Relaxed structures from a DFT study of interstitial H in amorphous In-Ga-Zn oxide (In:Ga:Zn = 3:1:1)

They can include metastable forms and reference structures, such as a clean host or a free molecule. Learned potentials proposed many of the starting structures, and made any amorphous part.

A periodic cell (Ga14HIn42O98Zn14, charge -1), relaxed in r2SCAN:
169
Lattice="13.011 0 0 0 13.011 0 0 0 13.011" pbc="T T T"
Zn 1.052 8.168 0.127
O 5.098 9.794 0.188
In 1.476 2.892 0.373
In 6.139 0.868 0.464
O 12.552 9.417 0.47
O 2.63 4.717 0.687
In 8.822 11.354 0.77
Zn 6.565 8.706 0.918
Ga 3.609 10.821 0.863
In 11.175 3.323 0.997
In 4.387 3.568 1.047
O 12.806 0.309 1.065
O 6.16 5.094 1.105
In 0.244 11.309 1.223
Zn 10.921 8.754 1.311
In 7.6 3.506 1.354
O 9.964 1.507 1.476
O 9.402 4.593 1.464
O 2.222 11.861 1.526
O 4.837 12.352 1.57
O 8.048 9.638 1.717
O 7.635 12.826 1.715
O 0.115 3.316 1.791
O 10.687 11.319 1.77
O 5.842 2.371 1.878
O 1.307 7.531 1.924
Zn 11.252 0.257 2.145
O 2.723 2.252 2.053
In 2.137 5.773 2.462
O 3.399 9.656 2.501
O 5.872 7.743 2.562
In 3.189 0.305 2.656
Ga 5.756 5.921 2.741
H 11.18 3.133 2.907
O 4.075 5.078 2.936
Zn 8.797 1.112 2.956
O 10.557 8.727 3.147
O 0.092 10.476 3.154
In 6.253 12.212 3.239
O 8.061 3.037 3.295
Ga 4.807 9.005 3.407
In 1.613 9.021 3.451
In 1.056 2.606 3.574
In 8.087 8.911 3.734
In 10.924 10.697 3.782
In 9.912 4.006 3.899
O 6.111 10.236 3.9
O 1.508 4.577 3.993
O 11.447 5.42 4.004
O 8.677 6.882 4
O 11.735 12.768 4.011
Zn 10.608 7.11 4.146
O 4.661 0.217 4.181
O 1.634 0.542 4.207
O 7.705 0.25 4.441
O 6.154 5.297 4.417
O 8.943 10.707 4.451
O 9.844 1.983 4.7
O 1.674 7.274 4.658
In 0.523 11.843 4.849
In 4.345 4.303 4.943
In 0.187 5.771 5.097
O 4.291 8.593 5.117
In 7.713 2.259 5.227
O 3.157 2.58 5.285
O 1.526 10.082 5.365
O 12.991 2.494 5.507
In 11.357 1.028 5.675
Ga 4.472 1.248 5.652
O 8.643 4.236 5.723
In 7.611 6.178 5.675
Ga 8.307 11.877 5.714
O 11.904 7.428 5.762
O 7.222 8.386 5.764
O 11.751 10.668 5.833
O 5.716 2.62 5.982
In 5.626 9.848 6.144
In 2.966 7.569 6.334
In 1.675 1.379 6.376
In 0.009 9.081 6.434
O 6.568 11.75 6.362
O 3.645 5.53 6.451
O 9.831 12.701 6.513
O 0.126 12.981 6.774
O 3.49 0.384 6.979
O 0.699 5.213 7.028
O 10.934 4.784 7.133
O 8.056 2.057 7.324
Ga 9.479 3.644 7.314
O 8.989 6.77 7.345
Ga 10.641 10.993 7.322
O 6.548 5.42 7.412
O 8.877 10.538 7.354
O 10.821 2.198 7.528
In 12.537 3.542 7.513
In 11.081 6.759 7.567
O 1.371 8.093 7.6
O 4.001 10.382 7.633
In 8.215 8.668 7.703
In 2.509 4.558 7.911
O 11.297 9.112 7.919
O 1.472 2.695 8.047
In 6.45 3.347 7.97
O 4.308 7.578 8.013
O 6.388 9.517 8.2
Zn 6.735 11.456 8.275
Ga 3.606 12.075 8.308
In 9.458 0.782 8.356
Ga 5.063 5.963 8.425
O 4.512 4.136 8.74
Zn 0.006 12.613 8.753
O 8.532 4.058 8.879
O 10.994 12.013 8.879
Ga 4.617 9.151 8.959
O 1.941 12.025 9.192
In 8.062 5.996 9.324
O 5.195 12.232 9.349
O 8.02 12.527 9.273
O 11.941 6.921 9.54
O 12.388 3.745 9.642
O 2.389 5.829 9.57
In 1.421 7.708 9.629
O 8.834 7.898 9.686
Ga 11.555 8.76 9.691
O 6.346 2.486 9.943
O 6.097 6.363 9.912
Zn 6.478 0.582 10.042
O 3.349 1.808 10.077
O 2.987 9.04 10.141
O 12.735 0.92 10.157
In 1.312 2.327 10.154
O 9.491 1.7 10.31
O 0.192 9.397 10.294
Zn 11.277 2.37 10.381
In 9.432 11.622 10.514
Ga 4.66 2.932 10.676
O 5.411 9.239 10.659
Zn 8.162 3.146 10.814
O 10.476 9.774 10.806
In 1.92 10.792 10.919
In 12.618 5.327 11.012
O 8.11 5.084 11.424
O 1.288 3.971 11.516
In 5.758 11.07 11.498
In 8.675 8.62 11.603
Zn 3.349 0.577 11.692
O 4.621 4.425 11.742
In 2.773 5.551 11.676
O 0.997 6.856 11.672
Zn 12.029 10.242 11.828
O 7.972 10.538 11.829
O 6.631 12.856 11.798
Ga 3.998 8.743 11.864
O 3.656 11.727 11.915
In 6.062 5.988 11.985
O 0.249 11.705 11.96
O 1.53 1.272 12.118
Ga 12.783 0.53 12.185
O 11.558 2.011 12.312
O 4.168 7.005 12.321
O 10.026 12.383 12.298
Zn 9.552 1.24 12.505
O 4.534 1.945 12.475
O 11.243 4.878 12.461
O 7.868 2.314 12.658
O 7.391 7.407 12.741
O 2.449 9.537 12.714
O 10.184 7.801 12.836
In 9.435 5.891 12.876

A periodic cell (Ga14HIn42O98Zn14, charge -1), relaxed in HSE06:
169
Lattice="13.011 0 0 0 13.011 0 0 0 13.011" pbc="T T T"
Zn 1.068 8.162 0.128
O 5.091 9.8 0.189
In 1.498 2.908 0.378
In 6.145 0.87 0.471
O 12.563 9.419 0.462
O 2.656 4.717 0.696
In 8.798 11.34 0.782
Zn 6.554 8.695 0.933
Ga 3.616 10.826 0.866
O 12.791 0.246 1.037
In 11.172 3.295 0.982
In 4.396 3.564 1.069
O 6.151 5.087 1.114
In 0.289 11.286 1.203
Zn 10.928 8.761 1.306
In 7.605 3.515 1.359
O 9.411 4.57 1.414
O 9.976 1.491 1.492
O 2.24 11.878 1.514
O 4.838 12.367 1.58
O 8.029 9.634 1.74
O 7.619 12.814 1.72
O 0.098 3.206 1.772
O 10.644 11.291 1.783
O 5.86 2.377 1.869
O 1.35 7.535 1.929
Zn 11.253 0.209 2.127
O 2.734 2.256 2.054
In 2.168 5.783 2.464
O 3.39 9.678 2.519
O 5.818 7.741 2.56
In 3.188 0.313 2.657
Ga 5.745 5.923 2.743
H 11.199 3.155 2.9
Zn 8.784 1.11 2.954
O 4.075 5.072 2.968
O 0.114 10.494 3.138
O 10.623 8.723 3.151
In 6.24 12.223 3.249
O 8.078 3.039 3.297
Ga 4.794 9.018 3.421
In 1.61 9.028 3.458
In 1.047 2.606 3.571
In 8.069 8.941 3.756
In 10.937 10.685 3.784
In 9.938 3.962 3.917
O 1.425 4.592 3.923
O 6.101 10.248 3.901
O 8.661 6.938 4.015
O 11.733 12.754 4.019
O 11.409 5.415 4.08
O 4.654 0.237 4.177
O 1.633 0.552 4.202
Zn 10.594 7.117 4.159
O 7.694 0.25 4.447
O 6.171 5.306 4.41
O 8.962 10.702 4.461
O 9.843 1.962 4.711
O 1.663 7.29 4.665
In 0.519 11.853 4.846
In 4.392 4.308 4.972
In 0.184 5.786 5.093
O 4.281 8.616 5.131
In 7.729 2.259 5.233
O 3.163 2.609 5.291
O 1.497 10.091 5.361
O 12.987 2.483 5.504
Ga 4.461 1.268 5.645
In 11.358 1.017 5.68
O 8.666 4.236 5.724
In 7.624 6.182 5.67
Ga 8.315 11.873 5.714
O 11.911 7.429 5.787
O 7.206 8.394 5.774
O 11.752 10.665 5.841
O 5.728 2.62 5.975
In 5.628 9.849 6.152
In 2.963 7.574 6.331
In 1.672 1.397 6.371
O 3.614 5.54 6.42
In 0.007 9.082 6.44
O 6.583 11.73 6.359
O 9.826 12.7 6.524
O 0.136 12.991 6.764
O 3.48 0.396 6.964
O 0.696 5.185 6.996
O 10.922 4.785 7.238
O 8.052 2.065 7.327
Ga 9.472 3.642 7.327
O 8.982 6.787 7.349
Ga 10.642 10.988 7.328
O 6.538 5.419 7.372
O 8.886 10.523 7.354
O 10.819 2.196 7.522
In 12.533 3.541 7.519
In 11.07 6.767 7.571
O 1.374 8.094 7.596
O 4.011 10.39 7.629
In 8.2 8.672 7.704
In 2.506 4.571 7.896
O 11.31 9.114 7.926
O 1.476 2.707 8.043
In 6.448 3.361 7.972
O 4.29 7.569 8.025
O 6.382 9.513 8.202
Zn 6.729 11.457 8.275
Ga 3.609 12.084 8.291
In 9.453 0.781 8.356
Ga 5.083 5.968 8.409
O 4.51 4.162 8.697
Zn 0.016 12.617 8.748
O 8.489 4.069 8.868
O 10.989 12.011 8.882
Ga 4.609 9.155 8.952
O 1.952 12.011 9.18
In 8.078 6.004 9.331
O 5.194 12.252 9.322
O 8.034 12.516 9.281
O 11.92 6.915 9.542
O 2.331 5.808 9.568
In 1.432 7.71 9.621
O 12.422 3.729 9.653
O 8.816 7.904 9.69
Ga 11.559 8.753 9.692
O 6.332 2.485 9.936
O 6.117 6.345 9.896
Zn 6.483 0.574 10.04
O 3.341 1.834 10.099
O 2.979 9.041 10.136
O 12.766 0.924 10.158
In 1.316 2.35 10.155
O 9.493 1.72 10.285
O 0.199 9.379 10.288
Zn 11.292 2.351 10.383
In 9.43 11.6 10.518
Ga 4.671 2.916 10.712
O 5.386 9.269 10.653
Zn 8.156 3.146 10.812
O 10.482 9.765 10.81
In 1.936 10.793 10.905
In 12.646 5.325 10.996
O 8.134 5.101 11.419
O 1.303 3.975 11.533
In 5.753 11.069 11.518
In 8.661 8.609 11.605
Zn 3.34 0.586 11.706
O 4.627 4.436 11.727
In 2.778 5.548 11.665
O 1.006 6.85 11.668
Zn 12.054 10.237 11.811
O 7.966 10.521 11.835
O 6.598 12.856 11.804
Ga 3.994 8.751 11.859
O 0.272 11.7 11.932
O 3.656 11.731 11.906
In 6.059 5.994 11.969
O 1.529 1.292 12.13
Ga 12.803 0.525 12.18
O 11.544 1.98 12.311
O 4.164 7.006 12.279
O 9.972 12.368 12.302
Zn 9.548 1.228 12.517
O 4.541 1.956 12.49
O 11.29 4.87 12.455
O 7.872 2.319 12.667
O 7.344 7.429 12.712
O 2.455 9.544 12.71
In 9.485 5.863 12.844
O 10.143 7.791 12.855

A periodic cell (Ga14HIn42O98Zn14, charge -1), relaxed in r2SCAN:
169
Lattice="13.011 0 0 0 13.011 0 0 0 13.011" pbc="T T T"
Zn 1.068 8.157 0.086
O 5.096 9.783 0.15
O 12.589 9.378 0.439
In 6.139 0.841 0.472
In 1.072 3.118 0.535
O 2.558 4.713 0.73
In 11.311 3.466 0.805
Ga 3.574 10.788 0.832
In 8.815 11.332 0.78
Zn 6.541 8.68 0.891
In 4.255 3.464 1.044
O 12.703 0.272 1.052
O 6.202 5.1 1.113
In 0.117 11.299 1.236
In 7.587 3.491 1.319
Zn 10.839 8.924 1.303
O 9.476 4.573 1.5
O 2.16 11.803 1.515
O 10.056 1.739 1.56
O 10.704 10.965 1.64
O 4.834 12.326 1.574
O 8.001 9.61 1.72
O 7.686 12.857 1.728
O 5.804 2.372 1.853
O 1.319 7.551 1.889
O 2.58 2.209 2.061
Zn 11.55 0.832 2.427
In 2.237 5.87 2.517
O 3.41 9.634 2.482
In 3.157 0.233 2.63
O 5.883 7.721 2.551
Ga 5.762 5.894 2.737
Zn 8.843 1.202 2.947
O 12.459 2.534 2.983
O 4.1 5.007 2.958
O 10.431 8.674 3.215
O 0.054 10.464 3.179
In 6.285 12.237 3.244
O 7.931 3.112 3.307
In 1.605 9.021 3.413
Ga 4.833 9.008 3.384
H 12.038 3.24 3.503
In 8.198 8.862 3.69
In 10.907 10.727 3.734
O 1.378 4.557 3.817
In 1.381 2.51 3.874
In 9.57 4.353 3.856
O 11.472 5.231 3.895
O 6.094 10.267 3.898
O 8.804 6.524 4.017
O 11.713 12.76 4.046
O 4.684 0.272 4.139
Zn 10.72 7.026 4.087
O 1.747 0.399 4.344
O 8.916 10.777 4.337
O 7.767 0.309 4.427
O 6.158 5.361 4.443
O 9.939 2.222 4.554
O 1.737 7.197 4.567
In 0.511 11.796 4.908
In 4.432 4.29 4.994
In 0.209 5.699 5.074
O 4.356 8.557 5.101
In 7.721 2.269 5.238
O 3.109 2.59 5.31
O 1.525 9.995 5.349
In 11.334 1.136 5.627
Ga 4.45 1.249 5.631
O 7.365 8.382 5.64
O 0.077 2.416 5.725
In 7.582 6.194 5.741
O 11.934 7.341 5.703
Ga 8.338 11.882 5.681
O 8.521 4.217 5.819
O 11.746 10.628 5.796
O 5.683 2.643 5.959
In 5.683 9.85 6.083
In 2.984 7.563 6.288
O 6.595 11.77 6.327
O 3.602 5.511 6.42
In 12.998 9.031 6.409
O 9.861 12.747 6.457
In 1.685 1.251 6.609
O 0.134 12.861 6.839
O 3.57 0.4 7.034
O 0.698 5.191 7.021
O 10.938 4.765 7.058
O 8.916 10.551 7.225
O 7.996 2.016 7.329
Ga 9.475 3.656 7.335
Ga 10.673 11.033 7.279
O 8.995 6.765 7.352
O 10.773 2.202 7.511
In 12.538 3.521 7.545
O 6.513 5.46 7.478
In 11.088 6.722 7.544
O 1.369 8.047 7.553
O 4.064 10.4 7.604
In 8.305 8.688 7.686
In 2.511 4.547 7.918
O 11.266 9.074 7.867
In 6.441 3.356 7.989
O 4.337 7.59 7.958
O 1.497 2.703 8.143
O 6.44 9.483 8.107
Zn 6.725 11.443 8.241
In 9.426 0.759 8.323
Ga 3.652 12.058 8.345
Ga 4.992 5.963 8.501
O 4.51 4.105 8.724
Zn 0.001 12.569 8.811
O 8.516 4.066 8.887
Ga 4.657 9.148 8.913
O 10.982 11.996 8.869
O 1.978 12.016 9.188
In 7.996 5.999 9.347
O 8.028 12.464 9.253
O 5.237 12.199 9.377
O 2.562 5.895 9.532
O 11.946 6.937 9.489
O 12.318 3.743 9.63
In 1.474 7.722 9.593
Ga 11.571 8.778 9.646
O 8.804 7.893 9.682
O 6.331 2.466 9.964
O 6.038 6.374 9.965
Zn 6.539 0.569 10.052
O 3.309 1.769 10.147
O 3.022 9.063 10.1
O 12.758 0.918 10.162
O 9.44 1.661 10.247
In 1.296 2.369 10.244
O 0.211 9.422 10.22
Zn 11.228 2.329 10.328
O 5.446 9.25 10.614
In 9.442 11.654 10.553
Ga 4.647 2.862 10.73
Zn 8.171 3.116 10.821
O 10.495 9.778 10.782
In 1.936 10.799 10.922
In 12.559 5.377 10.953
O 1.228 4.08 11.475
O 8.027 5.036 11.458
In 5.739 11.087 11.482
O 0.996 6.884 11.599
In 8.685 8.632 11.595
In 2.754 5.546 11.679
Zn 3.208 0.609 11.831
O 4.572 4.375 11.78
Ga 4.027 8.726 11.815
Zn 12.07 10.211 11.805
O 7.977 10.536 11.841
O 6.665 12.842 11.81
O 0.252 11.721 11.94
O 3.636 11.758 11.945
In 6.028 5.936 12.022
Ga 12.768 0.545 12.194
O 1.448 1.435 12.249
O 11.455 1.954 12.238
O 11.042 4.94 12.239
O 4.157 6.996 12.331
O 9.996 12.401 12.349
O 4.536 1.89 12.5
Zn 9.583 1.247 12.637
O 7.886 2.276 12.674
O 7.393 7.382 12.722
O 2.475 9.514 12.667
In 9.322 5.94 12.909
O 10.136 7.831 12.893

A periodic cell (Ga14HIn42O98Zn14, charge -1), relaxed in HSE06:
169
Lattice="13.011 0 0 0 13.011 0 0 0 13.011" pbc="T T T"
Zn 1.07 8.149 0.093
O 5.084 9.784 0.143
O 12.588 9.377 0.447
In 6.144 0.84 0.489
In 1.05 3.13 0.561
O 2.567 4.691 0.738
In 11.305 3.476 0.752
Ga 3.57 10.787 0.833
In 8.793 11.318 0.783
Zn 6.528 8.661 0.895
O 12.671 0.225 1.032
In 4.238 3.44 1.083
O 6.204 5.106 1.111
In 0.137 11.284 1.23
In 7.584 3.509 1.319
Zn 10.823 8.922 1.308
O 9.478 4.568 1.458
O 2.164 11.813 1.509
O 10.076 1.748 1.576
O 10.669 10.94 1.643
O 4.83 12.341 1.59
O 7.977 9.605 1.733
O 7.676 12.844 1.735
O 5.816 2.382 1.845
O 1.36 7.546 1.897
O 2.585 2.199 2.085
Zn 11.588 0.858 2.429
In 2.24 5.853 2.512
O 5.81 7.717 2.529
O 3.4 9.658 2.503
In 3.149 0.224 2.647
Ga 5.747 5.895 2.728
Zn 8.838 1.211 2.946
O 4.095 4.996 2.969
O 12.516 2.495 3.058
O 10.422 8.677 3.237
O 0.061 10.471 3.172
O 7.945 3.118 3.299
In 6.271 12.253 3.256
H 12.115 3.291 3.438
In 1.603 9.022 3.416
Ga 4.824 9.02 3.395
In 8.223 8.916 3.697
In 10.926 10.736 3.727
O 1.361 4.56 3.799
In 1.415 2.514 3.916
In 9.586 4.338 3.853
O 11.482 5.212 3.907
O 6.082 10.285 3.899
O 8.83 6.466 4.012
O 4.677 0.286 4.146
Zn 10.717 7.015 4.098
O 11.725 12.763 4.058
O 8.942 10.808 4.334
O 7.748 0.321 4.434
O 1.759 0.394 4.36
O 6.156 5.381 4.434
O 9.925 2.21 4.553
O 1.723 7.215 4.575
In 0.513 11.803 4.922
In 4.454 4.306 5.009
In 0.218 5.705 5.067
O 4.358 8.576 5.117
In 7.726 2.28 5.238
O 3.115 2.612 5.326
O 1.5 9.995 5.34
In 11.332 1.155 5.613
Ga 4.441 1.266 5.632
O 7.391 8.382 5.6
In 7.608 6.188 5.716
O 11.938 7.332 5.712
Ga 8.347 11.898 5.678
O 0.085 2.389 5.773
O 8.542 4.209 5.818
O 11.75 10.626 5.795
O 5.687 2.652 5.946
In 5.699 9.852 6.075
In 2.978 7.574 6.283
O 6.616 11.751 6.33
O 3.577 5.529 6.386
In 12.995 9.025 6.404
O 9.864 12.755 6.463
In 1.687 1.249 6.649
O 0.174 12.837 6.856
O 3.574 0.411 7.039
O 0.7 5.164 6.991
O 10.936 4.768 7.129
O 8.931 10.54 7.217
O 7.977 2.019 7.327
Ga 9.472 3.658 7.344
O 9.001 6.783 7.341
Ga 10.678 11.039 7.275
O 6.534 5.469 7.437
O 10.763 2.204 7.499
In 11.085 6.729 7.543
In 12.542 3.521 7.555
O 1.368 8.054 7.55
O 4.084 10.406 7.602
In 8.31 8.689 7.67
In 2.514 4.564 7.9
O 11.283 9.073 7.864
In 6.438 3.366 7.99
O 4.305 7.577 7.977
O 6.442 9.457 8.082
O 1.515 2.719 8.159
Zn 6.729 11.427 8.243
In 9.413 0.765 8.313
Ga 3.663 12.057 8.342
Ga 5.032 5.97 8.46
O 4.516 4.144 8.653
Zn 0.011 12.561 8.823
O 8.483 4.076 8.874
Ga 4.65 9.146 8.903
O 10.981 11.989 8.87
O 2 11.999 9.195
In 8.007 6.004 9.344
O 8.044 12.452 9.256
O 5.247 12.197 9.369
O 2.465 5.859 9.539
O 11.931 6.937 9.485
O 12.342 3.73 9.635
In 1.478 7.721 9.589
Ga 11.578 8.778 9.638
O 8.787 7.896 9.675
O 6.055 6.356 9.943
O 6.311 2.461 9.962
Zn 6.551 0.558 10.054
O 3.013 9.059 10.098
O 12.789 0.922 10.168
O 9.437 1.683 10.211
O 3.297 1.792 10.185
O 0.215 9.407 10.221
Zn 11.238 2.31 10.321
In 1.295 2.396 10.258
O 5.424 9.276 10.601
In 9.446 11.636 10.551
Ga 4.66 2.826 10.794
Zn 8.163 3.112 10.822
O 10.5 9.769 10.778
In 12.573 5.379 10.935
In 1.944 10.794 10.921
O 1.214 4.083 11.504
O 8.029 5.044 11.451
In 5.72 11.09 11.491
O 0.994 6.88 11.601
In 8.67 8.626 11.584
In 2.746 5.532 11.671
O 4.569 4.378 11.766
Ga 4.02 8.726 11.806
Zn 12.087 10.196 11.8
O 7.972 10.523 11.838
O 6.626 12.841 11.821
Zn 3.185 0.615 11.86
O 0.261 11.715 11.926
O 3.625 11.76 11.948
In 6.021 5.933 12.001
Ga 12.777 0.544 12.193
O 11.439 1.932 12.227
O 11.043 4.954 12.202
O 1.434 1.456 12.276
O 4.148 6.988 12.282
O 9.942 12.39 12.348
O 4.532 1.887 12.534
Zn 9.583 1.236 12.672
O 7.889 2.28 12.689
O 7.365 7.388 12.69
O 2.475 9.514 12.665
In 9.328 5.933 12.884
O 10.092 7.831 12.904
